Relaxed crystal structures

VCrAs2 (P4/mmm), relaxed in r2SCAN:
{"group": "P4/mmm", "cell": {"a": 3.617, "c": 5.229}, "sites": [["V", "1a", 0, 0, 0], ["Cr", "1d", 0.5, 0.5, 0.5], ["As", "1b", 0, 0, 0.5], ["As", "1c", 0.5, 0.5, 0]]}
